Relaxed point defects in NaGaTe2 (I4/mcm)

Each is one defect in a periodic cell, named by the atoms that it adds and removes. Nearby atoms may have rearranged, and its site needn't be the most stable one. Unless it was free, the lattice is the bulk crystal's, which may come from another functional.

One Te vacancy (Ga12Na12Te23, charge +2), loosely relaxed in r2SCAN+rVV10:
47
Lattice="-8.1594 8.1594 0 8.1594 8.1594 0 4.0797 4.0797 -10.21" pbc="T T T"
Te 2.506 6.585 -10.191
Te 2.671 14.916 -10.152
Na -0.199 8.229 -8.515
Na -4.009 12.036 -8.515
Ga 8.073 12.158 -8.541
Ga 0.016 12.252 -8.527
Na 4.01 12.386 -8.458
Ga 4.135 16.368 -8.498
Na 0.145 16.235 -8.44
Ga 3.504 7.559 -8.048
Te 1.455 5.549 -6.985
Te 5.567 6.715 -6.771
Te 2.655 9.646 -6.816
Te -1.4 10.839 -6.768
Te 1.472 13.696 -6.847
Te 5.539 14.908 -6.799
Te 2.678 17.783 -6.806
Te 6.742 10.804 -6.701
Ga 0.093 4.158 -5.131
Ga 4.125 8.221 -5.09
Na 0.094 8.32 -5.146
Na -3.935 12.333 -5.138
Ga 0.056 12.287 -5.097
Na 4.142 12.401 -5.067
Ga 4.075 16.317 -5.107
Na 0.179 16.372 -5.058
Te -2.609 9.633 -3.484
Te 1.512 2.708 -3.408
Te -1.378 5.59 -3.437
Te 2.683 6.778 -3.43
Te 5.585 9.65 -3.379
Te 1.477 10.847 -3.396
Te -1.387 13.714 -3.402
Te 2.674 14.917 -3.33
Ga -0.564 3.529 -2.144
Na -0.082 8.372 -1.766
Na -3.866 12.171 -1.752
Ga -4.01 8.235 -1.699
Ga 4.093 8.164 -1.692
Ga 0.008 12.248 -1.698
Na 3.922 12.304 -1.686
Na 0.066 16.163 -1.684
Te 5.398 6.622 -0.002
Te -2.575 6.756 -0.015
Te 2.547 9.48 -0.015
Te -5.486 9.665 -0.008
Te 1.475 13.708 -0.045

One Te vacancy (Ga12Na12Te23, charge -2), loosely relaxed in r2SCAN+rVV10:
47
Lattice="-8.1594 8.1594 0 8.1594 8.1594 0 4.0797 4.0797 -10.21" pbc="T T T"
Te 2.637 6.713 -10.172
Te 9.383 10.65 -10.202
Te 1.499 10.844 -10.188
Te 2.65 14.895 -10.153
Ga 4.397 8.529 -8.806
Na 4.035 4.271 -8.519
Na 0.177 8.128 -8.486
Ga 8.013 12.115 -8.476
Ga 0.008 12.259 -8.502
Ga 4.133 16.376 -8.512
Na 4.008 12.192 -8.395
Na -0.051 16.251 -8.43
Te 1.36 5.448 -6.905
Te 5.525 6.66 -6.778
Te -1.431 10.819 -6.781
Te 1.462 13.706 -6.818
Te 5.523 14.894 -6.822
Te 2.65 17.758 -6.823
Te 2.55 9.608 -6.742
Te 6.638 10.74 -6.68
Na 4.028 4.096 -5.164
Ga 4.02 8.096 -5.209
Na 0.005 8.081 -5.128
Na 8.123 8.136 -5.083
Ga 0.023 12.26 -5.091
Ga 4.045 16.282 -5.12
Ga 0.005 4.082 -5.012
Na 4.076 12.225 -5.042
Te 1.463 2.531 -3.484
Te -2.605 9.628 -3.508
Te -1.489 5.537 -3.429
Te 2.571 6.641 -3.437
Te 5.443 9.512 -3.445
Te 1.431 10.808 -3.382
Te -1.42 13.682 -3.388
Te 2.679 14.884 -3.297
Na -0.092 8.184 -1.773
Na -4.097 12.135 -1.809
Ga 4.006 8.075 -1.748
Ga -3.983 8.226 -1.707
Na 8.111 8.371 -1.722
Ga -0.003 12.238 -1.685
Na 4.316 12.165 -1.683
Ga 0.341 4.347 -1.472
Te 1.478 13.716 -0.059
Te 2.499 9.404 -0.016
Te -5.467 9.649 -0.018

One Te vacancy (Ga12Na12Te23, charge +1, atomic moments summing to 0.6 μB), loosely relaxed in r2SCAN+rVV10:
47
Lattice="-8.1594 8.1594 0 8.1594 8.1594 0 4.0797 4.0797 -10.21" pbc="T T T"
Te 2.528 6.595 -10.195
Te 2.669 14.913 -10.16
Na -0.179 8.222 -8.516
Na -4.015 12.062 -8.512
Ga 8.086 12.181 -8.535
Ga 0.012 12.251 -8.528
Ga 4.125 16.371 -8.502
Na 4.006 12.375 -8.446
Na 0.125 16.234 -8.438
Ga 3.43 7.507 -8
Te 1.47 5.569 -6.962
Te 5.555 6.698 -6.784
Te 2.629 9.648 -6.807
Te -1.412 10.827 -6.759
Te 1.468 13.7 -6.829
Te 5.536 14.908 -6.816
Te 2.678 17.792 -6.81
Te 6.73 10.808 -6.732
Ga 0.092 4.164 -5.107
Ga 4.121 8.21 -5.087
Na 0.096 8.293 -5.138
Na -3.962 12.338 -5.129
Ga 0.048 12.28 -5.098
Na 4.17 12.41 -5.058
Ga 4.079 16.315 -5.113
Na 0.183 16.396 -5.057
Te -2.601 9.635 -3.496
Te 1.573 2.665 -3.427
Te -1.385 5.634 -3.403
Te 2.682 6.762 -3.405
Te 5.591 9.673 -3.408
Te 1.476 10.846 -3.389
Te -1.387 13.717 -3.397
Te 2.68 14.915 -3.333
Ga -0.582 3.472 -2.214
Na -0.079 8.353 -1.771
Na -3.88 12.155 -1.769
Ga -4.002 8.236 -1.69
Ga 4.108 8.18 -1.702
Ga 0.007 12.249 -1.697
Na 3.97 12.319 -1.692
Na 0.08 16.205 -1.694
Te 5.402 6.627 0
Te -2.569 6.746 -0.002
Te 2.554 9.499 -0.022
Te -5.505 9.658 -0.007
Te 1.472 13.71 -0.048

One Ga vacancy (Ga11Na12Te24, charge -3), relaxed in r2SCAN+rVV10:
47
Lattice="-8.1594 8.1594 0 8.1594 8.1594 0 4.0797 4.0797 -10.21" pbc="T T T"
Te 2.638 14.862 -10.078
Na 4.109 4.451 -8.516
Na 0.383 8.174 -8.525
Na 7.754 8.157 -8.53
Na 4.091 11.856 -8.534
Ga -0.02 12.22 -8.5
Ga 8.12 12.205 -8.522
Ga 4.119 16.343 -8.476
Te 1.43 5.502 -6.867
Te 1.442 13.683 -6.847
Te 5.519 14.885 -6.77
Te 2.652 17.756 -6.785
Te 5.616 6.62 -6.717
Te 2.559 9.701 -6.749
Te -1.437 10.808 -6.745
Te 6.722 10.8 -6.74
Ga 4.074 8.163 -5.358
Ga 0.031 4.101 -5.073
Na 4.158 4.198 -5.128
Na 0.131 8.264 -5.144
Na 3.975 12.138 -5.136
Ga 0.028 12.268 -5.07
Na -0.096 16.221 -5.135
Ga 4.05 16.294 -5.087
Te 5.501 9.575 -3.568
Te 2.675 6.77 -3.522
Te -2.633 9.602 -3.45
Te 1.418 2.666 -3.353
Te -1.416 5.492 -3.365
Te 1.417 10.814 -3.329
Te -1.429 13.649 -3.326
Te 2.631 14.877 -3.342
Ga 4.105 8.173 -1.79
Na 3.946 4.227 -1.715
Na 0.145 8.024 -1.722
Ga -4.051 8.181 -1.701
Na 7.995 8.295 -1.702
Na 4.229 12.07 -1.706
Ga -0.027 12.209 -1.627
Ga -0.018 4.066 -1.503
Te 1.522 5.607 -0.152
Te -1.523 2.547 -0.069
Te -2.64 6.735 -0.01
Te 5.493 6.719 -0.015
Te -5.503 9.597 -0.019
Te 2.645 9.571 -0.027
Te 1.458 13.68 0.001

One Ga vacancy (Ga11Na12Te24, charge -2, atomic moments summing to 0.6 μB), relaxed in r2SCAN+rVV10:
47
Lattice="-8.1594 8.1594 0 8.1594 8.1594 0 4.0797 4.0797 -10.21" pbc="T T T"
Te 9.585 10.805 -10.205
Te 2.635 14.848 -10.091
Na 4.122 4.364 -8.493
Na 0.261 8.192 -8.509
Na 7.809 8.156 -8.52
Na 4.089 11.912 -8.539
Ga -0.022 12.215 -8.502
Ga 8.126 12.208 -8.504
Ga 4.108 16.331 -8.485
Te 1.443 5.513 -6.87
Te 1.439 13.677 -6.851
Te 2.585 9.672 -6.754
Te -1.443 10.799 -6.754
Te 5.519 14.882 -6.78
Te 2.65 17.749 -6.793
Te 5.623 6.661 -6.693
Te 6.716 10.798 -6.749
Ga 4.07 8.157 -5.309
Ga 0.033 4.101 -5.104
Na 4.157 4.161 -5.125
Na 0.098 8.255 -5.131
Na 4 12.181 -5.134
Ga 0.023 12.26 -5.082
Na -0.047 16.254 -5.119
Ga 4.054 16.292 -5.094
Te 2.68 6.763 -3.455
Te 5.512 9.59 -3.454
Te 1.423 2.644 -3.4
Te -1.422 5.516 -3.416
Te -2.641 9.602 -3.45
Te 1.418 10.803 -3.356
Te -1.433 13.638 -3.346
Te 2.635 14.87 -3.345
Na 4.006 4.16 -1.716
Na 0.084 8.084 -1.719
Ga -4.057 8.181 -1.699
Ga 4.096 8.161 -1.744
Na 8.064 8.228 -1.691
Na 4.148 12.165 -1.713
Ga -0.006 4.086 -1.637
Ga -0.031 12.196 -1.643
Te 1.501 5.559 -0.163
Te -1.49 2.635 -0.075
Te -2.641 6.733 -0.011
Te -5.514 9.593 -0.011
Te 2.651 9.574 -0.009
Te 1.451 13.668 -0.01

One interstitial Na atom (Ga12Na13Te24, charge +1), loosely relaxed in r2SCAN+rVV10:
49
Lattice="-8.1594 8.1594 0 8.1594 8.1594 0 4.0797 4.0797 -10.21" pbc="T T T"
Te 1.404 10.808 -10.155
Te 6.765 13.611 -10.203
Te 9.761 10.915 -10.092
Te -1.598 13.497 -10.112
Te 2.534 14.793 -10.149
Na 3.37 5.101 -8.579
Ga 4.101 16.172 -8.552
Na 8.128 8.146 -8.495
Na -0.046 8.163 -8.494
Ga 4.087 8.289 -8.547
Na 4.077 12.204 -8.505
Na -3.318 11.084 -8.421
Ga -0.022 12.155 -8.424
Ga 8.129 12.226 -8.441
Te 5.435 6.677 -6.872
Te 1.421 13.71 -6.857
Te 2.694 9.617 -6.762
Te 5.495 14.799 -6.805
Te 2.706 17.712 -6.831
Te 1.262 5.612 -6.697
Te 6.761 10.704 -6.741
Te -1.23 10.651 -6.548
Ga 4.074 8.099 -5.087
Na -4.07 12.188 -5.071
Na 4.138 12.184 -5.138
Ga 4.081 16.237 -5.093
Na 0.039 16.28 -5.113
Na 0.054 8.094 -5.019
Ga 8.137 12.171 -5.043
Ga 0.151 12.29 -5.022
Te 5.6 9.545 -3.477
Te 1.468 2.618 -3.368
Te -1.424 5.549 -3.43
Te -2.672 9.532 -3.392
Te 1.472 10.698 -3.388
Te -1.427 13.617 -3.389
Te 2.64 14.82 -3.364
Te 2.736 6.678 -3.277
Ga 0.076 4.173 -1.758
Ga -0.119 12.02 -1.756
Na 4.077 12.208 -1.801
Na 0.052 16.191 -1.756
Ga -4.12 8.121 -1.655
Na 0.012 8.105 -1.675
Ga 4.215 8.176 -1.665
Na -4.061 12.179 -1.723
Te 1.536 13.347 -0.212
Te -1.592 2.989 -0.123
Te 1.55 5.532 -0.052

One interstitial Ga atom (Ga13Na12Te24, charge +3), loosely relaxed in r2SCAN+rVV10:
49
Lattice="-8.1594 8.1594 0 8.1594 8.1594 0 4.0797 4.0797 -10.21" pbc="T T T"
Te 2.659 6.742 -10.182
Te 9.636 10.802 -10.171
Te 6.739 13.686 -10.191
Te 2.66 14.872 -10.091
Ga 0.031 12.241 -8.849
Na 4.116 4.341 -8.585
Na 0.207 8.191 -8.62
Na 7.946 8.232 -8.612
Na 4.158 12.032 -8.615
Ga 4.178 16.349 -8.623
Ga 4.109 8.221 -8.537
Ga 8.155 12.222 -8.514
Te 1.47 5.522 -6.876
Te 1.367 13.688 -6.89
Te 5.514 6.784 -6.817
Te 2.636 9.63 -6.831
Te 6.745 10.816 -6.76
Te -1.429 11.059 -6.836
Te 5.551 14.937 -6.742
Te 2.778 17.722 -6.74
Ga -2.917 9.227 -5.712
Ga 3.098 15.285 -5.657
Ga 0.066 4.109 -5.115
Ga 4.051 8.172 -5.098
Na 7.872 8.224 -5.051
Na 4.026 4.428 -5.045
Na 0.354 8.036 -5.029
Na 4.138 11.956 -5.046
Ga 0.057 12.315 -4.995
Te -1.416 5.532 -3.45
Te 1.463 2.621 -3.425
Te 5.522 9.605 -3.425
Te 1.433 10.787 -3.396
Te -1.421 13.699 -3.353
Te 2.673 6.737 -3.313
Te -2.492 9.717 -3.285
Te 2.534 14.713 -3.211
Ga -4.04 8.147 -1.88
Ga -0.009 4.054 -1.747
Na 4.115 4.183 -1.712
Na 0.114 8.155 -1.71
Ga 4.139 8.188 -1.656
Na 8.051 8.202 -1.711
Na 4.15 12.088 -1.72
Ga -0.01 12.202 -1.671
Te -2.576 6.711 -0.161
Te -5.48 9.634 -0.196
Te 1.457 5.524 -0.098
Te 1.519 13.696 -0.066

One interstitial Ga atom (Ga13Na12Te24, charge +1), relaxed in r2SCAN+rVV10:
49
Lattice="-8.1594 8.1594 0 8.1594 8.1594 0 4.0797 4.0797 -10.21" pbc="T T T"
Te 1.393 10.799 -10.185
Te 9.702 10.825 -10.167
Te -1.521 13.583 -10.162
Te 6.789 13.615 -10.207
Te 2.55 14.736 -10.17
Na 3.744 5.264 -8.529
Na 0.026 8.101 -8.485
Na 8.123 8.129 -8.519
Ga 4.124 8.354 -8.535
Ga -0.058 12.158 -8.473
Na 4.097 12.176 -8.507
Ga 8.19 12.199 -8.478
Ga 4.077 16.013 -8.488
Ga -3.672 10.927 -8.358
Te 1.372 5.572 -6.776
Te 5.553 6.835 -6.804
Te 2.676 9.65 -6.764
Te 6.793 10.736 -6.752
Te 1.395 13.641 -6.834
Te 2.639 17.547 -6.798
Te -1.324 10.613 -6.683
Te 5.51 14.719 -6.746
Na 4.051 4.082 -5.189
Ga 0.016 4.056 -5.08
Ga 4.082 8.178 -5.077
Na 4.098 12.175 -5.123
Na 0.074 8.083 -5.043
Ga 0.074 12.222 -5.049
Ga 4.062 16.143 -5.047
Na -0.035 16.224 -5.028
Te -2.68 9.545 -3.468
Te 1.466 2.644 -3.387
Te -1.404 5.563 -3.444
Te 5.583 9.597 -3.436
Te 1.448 10.72 -3.372
Te -1.441 13.593 -3.38
Te 2.721 6.699 -3.342
Te 2.592 14.815 -3.277
Ga 0.071 4.178 -1.762
Na -4.078 12.192 -1.77
Na 4.141 12.238 -1.776
Na 0.01 8.122 -1.69
Ga -4.091 8.161 -1.673
Ga 4.186 8.158 -1.689
Ga -0.114 12.045 -1.715
Na 0.01 16.314 -1.586
Te -1.544 2.96 -0.089
Te 1.538 5.577 -0.084
Te 1.52 13.341 -0.045

One interstitial Ga atom (Ga13Na12Te24, charge +2, atomic moments summing to 0.6 μB), loosely relaxed in r2SCAN+rVV10:
49
Lattice="-8.1594 8.1594 0 8.1594 8.1594 0 4.0797 4.0797 -10.21" pbc="T T T"
Te 2.665 6.74 -10.186
Te 9.628 10.804 -10.19
Te 2.656 14.876 -10.114
Ga 0.028 12.272 -8.827
Na 4.139 4.284 -8.585
Na 0.18 8.212 -8.597
Na 7.966 8.185 -8.599
Na 4.114 12.048 -8.606
Ga 4.151 16.358 -8.587
Ga 4.121 8.206 -8.537
Ga 8.152 12.228 -8.529
Te 1.468 5.53 -6.899
Te -1.36 10.948 -6.871
Te 1.429 13.692 -6.92
Te 5.524 6.755 -6.815
Te 2.661 9.614 -6.823
Te 6.733 10.819 -6.785
Te 5.555 14.955 -6.721
Te 2.739 17.743 -6.715
Ga -2.945 9.261 -5.655
Ga 3.092 15.288 -5.624
Ga 0.05 4.117 -5.132
Na 4.024 4.382 -5.061
Ga 4.066 8.158 -5.103
Na 7.927 8.234 -5.07
Ga 0.07 12.304 -5.062
Na 0.327 8.054 -5.043
Na 4.155 12.002 -5.05
Te 1.463 2.649 -3.454
Te -1.413 5.535 -3.452
Te 5.532 9.603 -3.435
Te 1.446 10.803 -3.415
Te -1.416 13.686 -3.407
Te 2.673 6.734 -3.322
Te -2.497 9.713 -3.203
Te 2.55 14.739 -3.157
Ga -0.001 4.063 -1.754
Ga -4.049 8.161 -1.802
Na 4.1 4.154 -1.711
Na 0.089 8.153 -1.707
Ga 4.136 8.191 -1.671
Na 8.083 8.202 -1.714
Na 4.151 12.131 -1.711
Ga -0.017 12.207 -1.692
Te -5.543 9.651 -0.184
Te 1.461 5.526 -0.089
Te -2.583 6.683 -0.148
Te 1.48 13.691 -0.068
Te 2.66 9.612 -0.002

Te in place of one Na atom (Ga12Na11Te25, charge +3), relaxed in r2SCAN+rVV10:
48
Lattice="-8.1594 8.1594 0 8.1594 8.1594 0 4.0797 4.0797 -10.21" pbc="T T T"
Te 2.665 6.748 -10.184
Te 1.445 10.732 -10.202
Te 2.613 14.879 -10.182
Te 9.483 10.887 -10.138
Na -0.139 16.081 -8.56
Ga 4.132 16.264 -8.56
Te 3.404 4.085 -8.534
Ga 4.11 8.227 -8.475
Na -0.156 8.374 -8.506
Ga -0.054 12.185 -8.523
Na 3.953 12.226 -8.521
Ga 7.796 12.219 -8.524
Te 1.344 5.464 -6.956
Te 1.442 13.71 -6.929
Te 2.675 17.722 -6.867
Te 5.341 6.563 -6.829
Te 2.606 9.563 -6.785
Te 5.604 14.884 -6.837
Te 6.648 10.695 -6.719
Te -1.422 10.833 -6.701
Na 4.046 12.254 -5.157
Ga 4.005 8.086 -5.085
Ga -3.934 8.163 -5.099
Na -3.89 12.143 -5.055
Ga 8.199 12.063 -5.089
Ga 0.067 12.318 -5.097
Na 0.004 16.17 -5.122
Na 0.057 8.371 -5.016
Te 5.557 9.63 -3.559
Te 2.716 14.895 -3.471
Te 1.558 2.564 -3.441
Te -1.27 5.485 -3.438
Te -2.52 9.564 -3.413
Te 1.494 10.914 -3.359
Te -1.443 13.716 -3.425
Te 2.698 6.715 -3.219
Ga 4.114 8.394 -1.752
Na -4.032 12.051 -1.754
Na 4.08 12.386 -1.801
Na 0.114 16.342 -1.815
Ga 0.181 4.039 -1.75
Ga -4.012 8.123 -1.73
Na 0.083 8.185 -1.68
Ga -0.077 12.266 -1.713
Te -5.525 9.507 -0.067
Te 2.602 9.728 -0.053
Te 1.538 5.486 0
Te 1.295 13.813 -0.016

Te in place of one Na atom (Ga12Na11Te25, charge -1), relaxed in r2SCAN+rVV10:
48
Lattice="-8.1594 8.1594 0 8.1594 8.1594 0 4.0797 4.0797 -10.21" pbc="T T T"
Te -1.16 13.985 -10.205
Te 2.614 6.718 -10.084
Te 1.433 10.862 -10.147
Te 6.673 13.728 -10.131
Te 2.637 14.84 -10.108
Te 5.574 17.54 -10.005
Te -3.768 11.743 -9.319
Na 8.225 8.257 -8.567
Ga 4.126 8.183 -8.493
Na 4.116 12.194 -8.459
Ga 8.105 12.158 -8.526
Ga 0 12.346 -8.461
Na 0.135 8.128 -8.397
Ga 4.082 16.098 -8.325
Te 1.431 5.457 -6.89
Te 5.559 6.766 -6.78
Te 2.655 9.602 -6.801
Te -1.288 10.816 -6.702
Te 6.696 10.774 -6.723
Te 1.519 13.699 -6.748
Te 2.642 17.637 -6.743
Te 5.527 14.747 -6.59
Na -4.038 12.139 -6.072
Na 0.026 16.286 -5.15
Ga -0.021 4.124 -5.096
Ga 4.042 8.126 -5.113
Na 0.004 8.169 -5.065
Na 4.056 12.206 -5.063
Ga 0.134 12.243 -5.021
Ga 4.001 16.22 -4.982
Te 2.477 6.766 -3.463
Te -2.605 9.64 -3.52
Te 1.37 2.681 -3.376
Te -1.508 5.506 -3.381
Te 5.427 9.598 -3.415
Te -1.37 13.701 -3.374
Te 1.512 10.856 -3.243
Te 2.604 14.98 -3.099
Na 3.991 4.175 -2.015
Na 7.981 8.448 -1.907
Ga -0.104 4.062 -1.668
Na -0.063 8.212 -1.663
Ga 3.886 8.199 -1.73
Na 4.191 12.294 -1.675
Ga -3.946 8.333 -1.636
Ga -0.076 12.224 -1.627
Te 5.259 6.652 -0.151
Te 1.37 5.546 -0.071

Te in place of one Na atom (Ga12Na11Te25, charge -3), relaxed in r2SCAN+rVV10:
48
Lattice="-8.1594 8.1594 0 8.1594 8.1594 0 4.0797 4.0797 -10.21" pbc="T T T"
Te 1.445 10.83 -10.183
Te 2.617 14.874 -10.163
Te 2.637 6.783 -10.089
Na -0.124 8.175 -8.528
Ga 4.172 8.239 -8.51
Ga -0.046 12.317 -8.538
Na 4.118 12.284 -8.525
Ga 8.149 12.288 -8.533
Ga 4.191 16.328 -8.513
Na 0.198 16.479 -8.49
Te -4.107 12.034 -8.394
Te -1.558 10.897 -6.863
Te 1.273 5.714 -6.808
Te 5.667 6.925 -6.801
Te 2.663 9.629 -6.815
Te 1.462 13.689 -6.85
Te 5.495 14.757 -6.787
Te 2.744 17.788 -6.772
Te 6.763 10.802 -6.747
Na 3.966 4.273 -5.358
Ga -0.023 4.169 -5.107
Na -0.131 8.148 -5.124
Ga 4.091 8.178 -5.11
Ga 0.043 12.154 -5.137
Na 4.069 12.2 -5.113
Ga 3.892 16.095 -5.131
Na 0.026 16.32 -4.918
Te -2.707 9.547 -3.594
Te 2.601 6.66 -3.49
Te 1.37 2.668 -3.399
Te -1.529 5.521 -3.398
Te 5.522 9.601 -3.407
Te 1.439 10.621 -3.414
Te -1.405 13.612 -3.42
Te 2.594 14.751 -3.172
Na -4.006 12.235 -1.826
Ga -0.102 4.078 -1.687
Ga 4.044 8.089 -1.737
Ga -3.996 8.198 -1.736
Na -0.072 8.167 -1.723
Ga -0.004 12.086 -1.749
Na 4.114 12.085 -1.708
Na 0.174 16.294 -1.245
Te 1.575 13.483 -0.2
Te 1.457 5.558 -0.12
Te 2.579 9.556 -0.082
Te -5.371 9.744 -0.097
Te 5.607 6.824 -0.038

Te in place of one Na atom (Ga12Na11Te25, charge +2, atomic moments summing to 0.6 μB), loosely relaxed in r2SCAN+rVV10:
48
Lattice="-8.1594 8.1594 0 8.1594 8.1594 0 4.0797 4.0797 -10.21" pbc="T T T"
Te 1.439 10.785 -10.177
Te 2.602 14.869 -10.166
Te 9.491 10.847 -10.119
Te 5.304 17.917 -10.149
Te 3.512 3.958 -8.648
Ga 4.078 8.207 -8.545
Na -0.101 8.337 -8.519
Ga -0.061 12.198 -8.493
Na 3.97 12.229 -8.517
Ga 7.847 12.234 -8.523
Na -0.115 16.125 -8.503
Ga 4.051 16.259 -8.475
Te 1.439 5.451 -7.038
Te 5.331 6.558 -6.882
Te 1.432 13.68 -6.872
Te 2.626 9.565 -6.8
Te 5.573 14.851 -6.836
Te 6.682 10.708 -6.734
Te -1.399 10.775 -6.692
Te 2.589 17.571 -6.711
Na -3.963 12.041 -5.2
Ga 8.262 12.115 -5.154
Ga 4.026 8.074 -5.121
Na 4.067 12.245 -5.146
Ga 0.052 12.277 -5.075
Na 0.048 16.142 -5.061
Ga -4.01 8.045 -5.049
Na 0.074 8.32 -5.037
Te -1.24 5.576 -3.56
Te 5.579 9.614 -3.582
Te 1.536 2.618 -3.421
Te -2.556 9.547 -3.449
Te -1.471 13.692 -3.432
Te 1.477 10.911 -3.311
Te 2.687 14.843 -3.315
Te 2.712 6.737 -3.241
Ga 0.116 4.151 -1.791
Ga 4.146 8.38 -1.754
Na -4.033 12.072 -1.791
Na 4.184 12.386 -1.793
Ga -4.004 8.171 -1.69
Na 0.066 8.214 -1.693
Na 8.247 8.342 -1.725
Ga -0.113 12.278 -1.685
Te -1.473 2.819 -0.124
Te 2.622 9.719 -0.055
Te 1.527 5.527 -0.02
Te -5.499 9.568 -0.032

Te in place of one Ga atom (Ga11Na12Te25, charge +3), loosely relaxed in r2SCAN+rVV10:
48
Lattice="-8.1594 8.1594 0 8.1594 8.1594 0 4.0797 4.0797 -10.21" pbc="T T T"
Te 9.645 10.798 -10.161
Te -1.473 13.724 -10.151
Te 6.783 13.727 -10.189
Te 2.609 14.78 -10.159
Te 2.636 6.832 -10.117
Na -0.131 8.198 -8.551
Na 4.214 12.327 -8.58
Ga 4.099 16.35 -8.594
Na -4.093 12.142 -8.496
Ga -0.044 12.202 -8.529
Ga 8.143 12.201 -8.497
Na 0.113 16.341 -8.529
Te 4.315 8.211 -8.371
Te 1.555 13.635 -6.985
Te 5.53 14.931 -6.884
Te 2.652 17.75 -6.889
Te 1.426 5.516 -6.844
Te 6.684 10.726 -6.814
Te -1.42 10.822 -6.724
Te 2.623 9.527 -6.514
Te 5.604 6.407 -6.061
Ga 0.192 12.269 -5.195
Na 4.139 12.369 -5.17
Ga 4.062 16.317 -5.168
Na 3.807 3.868 -5.122
Na -0.13 8.033 -5.137
Ga 8.142 12.236 -5.147
Na 0.193 16.468 -5.117
Ga 4.129 8.188 -4.797
Te -1.215 13.842 -3.571
Te -1.528 5.517 -3.513
Te -2.679 9.641 -3.479
Te 1.473 10.716 -3.494
Te 1.379 2.653 -3.396
Te 2.626 14.944 -3.414
Te 5.583 9.678 -3.264
Te 2.601 6.612 -3.09
Ga -0.106 4.126 -1.814
Na -0.262 8.187 -1.778
Na 3.927 12.321 -1.793
Ga -4.107 8.232 -1.717
Na 8.244 8.248 -1.711
Ga -0.077 11.978 -1.745
Na -3.964 12.13 -1.716
Ga 4.167 8.196 -1.584
Te 1.493 5.728 -0.412
Te 1.322 13.66 -0.263
Te -2.772 6.647 -0.029

Te in place of one Ga atom (Ga11Na12Te25, charge +1), relaxed in r2SCAN+rVV10:
48
Lattice="-8.1594 8.1594 0 8.1594 8.1594 0 4.0797 4.0797 -10.21" pbc="T T T"
Te 1.433 10.78 -10.204
Te 9.606 10.787 -10.171
Te 6.717 13.678 -10.187
Te 2.624 14.868 -10.158
Na -0.08 8.167 -8.516
Te 4.066 8.233 -8.459
Na -4.054 12.161 -8.517
Ga -0.032 12.208 -8.522
Ga 8.133 12.217 -8.506
Na 4.077 12.293 -8.502
Na 0.049 16.32 -8.509
Ga 4.109 16.337 -8.531
Te 1.46 5.543 -6.895
Te 1.433 13.675 -6.881
Te -1.439 10.791 -6.766
Te 6.708 10.779 -6.786
Te 5.508 14.884 -6.821
Te 2.651 17.744 -6.831
Te 5.632 6.655 -6.553
Te 2.551 9.729 -6.432
Ga 0.031 4.105 -5.169
Na -0.072 8.109 -5.091
Na -4.118 12.168 -5.1
Ga 0.035 12.253 -5.121
Na 4.131 12.34 -5.072
Ga 4.051 16.294 -5.12
Na 0.098 16.363 -5.083
Ga 4.092 8.149 -4.941
Te 1.451 2.639 -3.48
Te -1.438 5.529 -3.486
Te -2.641 9.593 -3.463
Te -1.438 13.683 -3.466
Te 1.437 10.796 -3.416
Te 2.642 14.878 -3.362
Te 5.561 9.624 -3.311
Te 2.626 6.685 -3.24
Ga -0.02 4.057 -1.837
Ga -4.053 8.173 -1.706
Na -0.086 8.269 -1.716
Na -3.958 12.145 -1.725
Ga -0.046 12.214 -1.707
Na 3.998 12.289 -1.718
Na 0.053 16.23 -1.728
Ga 4.114 8.179 -1.632
Te 1.539 5.594 -0.34
Te -1.505 2.558 -0.206
Te 1.438 13.677 -0.07
Te -5.522 9.592 -0.012

Te in place of one Ga atom (Ga11Na12Te25, charge +2, atomic moments summing to 0.6 μB), relaxed in r2SCAN+rVV10:
48
Lattice="-8.1594 8.1594 0 8.1594 8.1594 0 4.0797 4.0797 -10.21" pbc="T T T"
Te 9.632 10.803 -10.165
Te -1.446 13.683 -10.207
Te 6.744 13.708 -10.184
Te 2.627 14.848 -10.188
Ga 4.104 16.338 -8.559
Na -0.127 8.183 -8.533
Na -4.048 12.125 -8.505
Ga -0.039 12.198 -8.535
Ga 8.138 12.216 -8.499
Na 4.135 12.329 -8.546
Na 0.091 16.299 -8.522
Te 4.169 8.276 -8.397
Te 1.444 5.53 -6.862
Te 1.468 13.66 -6.93
Te 2.648 17.739 -6.855
Te -1.443 10.792 -6.771
Te 6.696 10.76 -6.804
Te 5.502 14.887 -6.845
Te 5.593 6.607 -6.411
Te 2.531 9.66 -6.373
Ga 8.169 12.248 -5.153
Ga 0.065 12.269 -5.168
Na 3.964 3.964 -5.102
Na -0.126 8.059 -5.124
Na 4.141 12.35 -5.123
Ga 4.046 16.291 -5.136
Na 0.129 16.379 -5.095
Ga 4.107 8.164 -4.849
Te 1.425 2.629 -3.452
Te -1.472 5.515 -3.482
Te -2.652 9.592 -3.475
Te 1.465 10.786 -3.486
Te -1.419 13.713 -3.535
Te 2.633 14.89 -3.378
Te 5.591 9.646 -3.269
Te 2.607 6.663 -3.171
Ga -0.035 4.073 -1.827
Ga -4.067 8.182 -1.714
Na -0.143 8.236 -1.749
Na -3.937 12.16 -1.736
Ga -0.069 12.171 -1.74
Na 3.985 12.302 -1.75
Na 0.061 16.284 -1.732
Ga 4.136 8.194 -1.601
Te 1.552 5.631 -0.374
Te 1.408 13.667 -0.137
Te -1.436 2.657 -0.014
Te -2.677 6.675 -0.001
